Relaxed structures: P63/mmc Nd(0001) on R-3m RbTmS2(10-14)

12 cells of Nd(0001) on 4 of RbTmS2(10-14), with [5-1-40] along [3-2-1-1]; the film is strained by +1.6% and −1.6% in the plane and −0.2% along its normal. The learned potential PET-MAD placed the film on the substrate, for up to three pairs of terminations. DFT then relaxed up to 6 Å on each side of the interface, with the rest of the substrate held and the rest of the film rigid, and the same atoms of each slab alone.

The interface (Nd48Rb28S56Tm28), relaxed in r2SCAN+rVV10:
160
Lattice="3.9817 8.8867 0 -11.9452 8.8867 0 0 0 43.2" pbc="T T F"
Rb -7.958 6.901 6.565
Rb -3.977 6.901 6.565
Rb 0.005 6.9 6.565
S -9.953 9.548 6.622
S -5.971 9.548 6.622
S -1.989 9.548 6.622
S 1.992 9.548 6.622
Rb -7.958 15.787 6.565
Tm 0 2.396 7.069
S -1.991 4.309 7.056
Tm -7.963 11.283 7.069
Tm -3.982 11.283 7.069
Tm 0 11.283 7.069
S -9.954 13.196 7.056
S -5.973 13.196 7.056
S -1.991 13.196 7.056
S 0 2.485 9.718
S -7.964 11.372 9.718
S -3.982 11.372 9.718
S 0 11.372 9.718
Tm -1.992 4.403 9.823
Rb -9.952 8.766 9.816
Rb -5.971 8.766 9.816
Rb -1.989 8.766 9.816
Rb 1.993 8.766 9.816
Tm -9.955 13.29 9.823
Tm -5.973 13.29 9.823
Tm -1.992 13.29 9.823
S -7.964 6.242 10.033
S -3.982 6.242 10.033
S -0.001 6.242 10.033
S -7.964 15.129 10.033
S -1.991 4.356 12.609
S -9.954 13.243 12.609
S -5.973 13.243 12.609
S -1.991 13.243 12.609
Rb 0 1.751 12.841
Tm -7.963 6.194 12.841
Tm -3.982 6.194 12.841
Tm 0 6.194 12.841
Rb -7.963 10.637 12.841
Rb -3.982 10.637 12.841
Rb 0 10.637 12.841
Tm -7.963 15.081 12.841
S -9.954 8.032 13.073
S -5.973 8.032 13.073
S -1.991 8.032 13.073
S 1.991 8.032 13.073
S -7.963 6.14 15.56
S -3.982 6.14 15.56
S 0 6.14 15.56
S -7.963 15.027 15.56
Rb -1.991 3.535 15.792
Tm -9.954 7.978 15.792
Tm -5.973 7.978 15.792
Tm -1.991 7.978 15.792
Tm 1.991 7.978 15.792
Rb -9.954 12.421 15.792
Rb -5.973 12.421 15.792
Rb -1.991 12.421 15.792
S 0 0.929 16.023
S -7.963 9.816 16.023
S -3.982 9.816 16.023
S 0 9.816 16.023
S -9.954 7.924 18.511
S -5.973 7.924 18.511
S -1.991 7.924 18.511
S 1.991 7.924 18.511
Tm 0 0.875 18.742
Rb -3.982 5.319 18.742
Rb 0 5.319 18.742
Tm -7.963 9.762 18.742
Tm -3.982 9.762 18.742
Tm 0 9.762 18.742
Rb -7.963 14.205 18.742
Rb -3.982 14.205 18.742
S -1.991 2.713 18.974
S -9.954 11.6 18.974
S -5.973 11.6 18.974
S -1.991 11.6 18.974
S -0.011 0.817 21.449
S -7.953 9.685 21.437
S -3.98 9.692 21.478
S 0.002 9.708 21.474
Rb -5.99 15.983 21.593
Tm -1.981 2.655 21.708
Rb -5.973 7.106 21.736
Rb 2.003 7.112 21.731
Tm -9.948 11.515 21.668
Tm -5.98 11.532 21.682
Tm -1.995 11.528 21.709
Rb -1.977 7.108 21.751
S -7.984 13.372 21.85
S 0.016 4.509 21.893
S -3.971 13.378 21.893
S -3.985 4.517 21.955
S -9.917 11.408 24.397
S -6.019 11.496 24.428
S -1.954 2.606 24.468
Tm 0.103 4.399 24.526
Rb -7.935 8.855 24.459
Rb 3.93 8.901 24.516
S -2.021 11.495 24.509
Tm -4.059 13.335 24.534
Tm -7.991 13.357 24.496
Tm -4.003 4.345 24.606
Rb -3.952 8.895 24.6
Rb 0.003 8.928 24.551
S -6.004 15.185 24.673
S 1.956 6.25 25.112
S -1.945 6.001 25.356
S -5.959 6.116 25.424
Nd -9.86 10.731 27.319
Nd -1.36 3.44 27.422
Nd -6.34 11.658 27.396
Nd -6.132 15.193 27.48
Nd -0.461 7.139 27.635
Nd -3.845 6.097 27.706
Nd -6.872 7.91 27.696
Nd -0.321 10.906 27.741
Nd -2.912 13.183 27.78
Nd -9.498 13.922 27.809
Nd 3.034 8.702 28.038
Nd -3.534 9.491 28.174
Nd -9.092 8.347 30.46
Nd 0.056 1.807 30.597
Nd -3.033 3.857 30.579
Nd 0.286 5.309 30.567
Nd -5.983 6.165 30.606
Nd 0.697 9.046 30.603
Nd -8.541 11.993 30.63
Nd -5.255 13.46 30.602
Nd -2.573 7.55 30.733
Nd -5.703 9.789 30.665
Nd -2.261 11.3 30.719
Nd -8.257 15.677 30.681
Nd -0.918 3.545 33.61
Nd -3.904 5.767 33.61
Nd -0.586 7.248 33.61
Nd -6.89 7.988 33.61
Nd 2.732 8.729 33.61
Nd -3.572 9.469 33.61
Nd -9.877 10.21 33.61
Nd -0.254 10.95 33.61
Nd -6.559 11.691 33.61
Nd -3.24 13.172 33.61
Nd -9.545 13.913 33.61
Nd -6.227 15.394 33.61
Nd -2.164 1.858 36.443
Nd 1.154 3.339 36.443
Nd -5.15 4.08 36.443
Nd -1.832 5.561 36.443
Nd -8.137 6.301 36.443
Nd 1.486 7.042 36.443
Nd -4.818 7.782 36.443
Nd -11.123 8.523 36.443
Nd -1.5 9.264 36.443
Nd -7.805 10.004 36.443
Nd -4.487 11.485 36.443
Nd -7.473 13.707 36.443

The strained slab of P63/mmc Nd(0001) alone (Nd48), relaxed in r2SCAN+rVV10:
48
Lattice="3.9817 8.8867 0 -11.9452 8.8867 0 0 0 22.4" pbc="T T F"
Nd -2.928 9.48 6.947
Nd -8.902 13.928 6.947
Nd -0.264 3.538 6.951
Nd -3.261 5.782 6.96
Nd 0.048 7.261 6.967
Nd -6.24 7.98 6.953
Nd 3.38 8.744 6.953
Nd -9.236 10.224 6.962
Nd 0.384 10.967 6.96
Nd -5.922 11.702 6.971
Nd -2.593 13.188 6.953
Nd -5.589 15.413 6.956
Nd 0.632 1.636 9.779
Nd -2.345 3.852 9.765
Nd 0.956 5.343 9.763
Nd -5.34 6.078 9.78
Nd -2.025 7.569 9.775
Nd -8.32 8.297 9.77
Nd 1.293 9.041 9.772
Nd -5.017 9.787 9.759
Nd -1.695 11.271 9.753
Nd -7.998 12.012 9.775
Nd -4.679 13.487 9.772
Nd -7.665 15.714 9.75
Nd -0.233 3.583 12.793
Nd -3.219 5.804 12.793
Nd 0.099 7.286 12.793
Nd -6.205 8.026 12.793
Nd 3.417 8.767 12.793
Nd -2.887 9.507 12.793
Nd -9.192 10.248 12.793
Nd 0.431 10.988 12.793
Nd -5.874 11.729 12.793
Nd -2.556 13.21 12.793
Nd -8.86 13.951 12.793
Nd -5.542 15.432 12.793
Nd -1.479 1.896 15.625
Nd -4.465 4.117 15.625
Nd -1.147 5.598 15.625
Nd -7.452 6.339 15.625
Nd 2.171 7.08 15.625
Nd -4.134 7.82 15.625
Nd -10.438 8.561 15.625
Nd -0.815 9.301 15.625
Nd -7.12 10.042 15.625
Nd -3.802 11.523 15.625
Nd -10.106 12.264 15.625
Nd -6.788 13.745 15.625
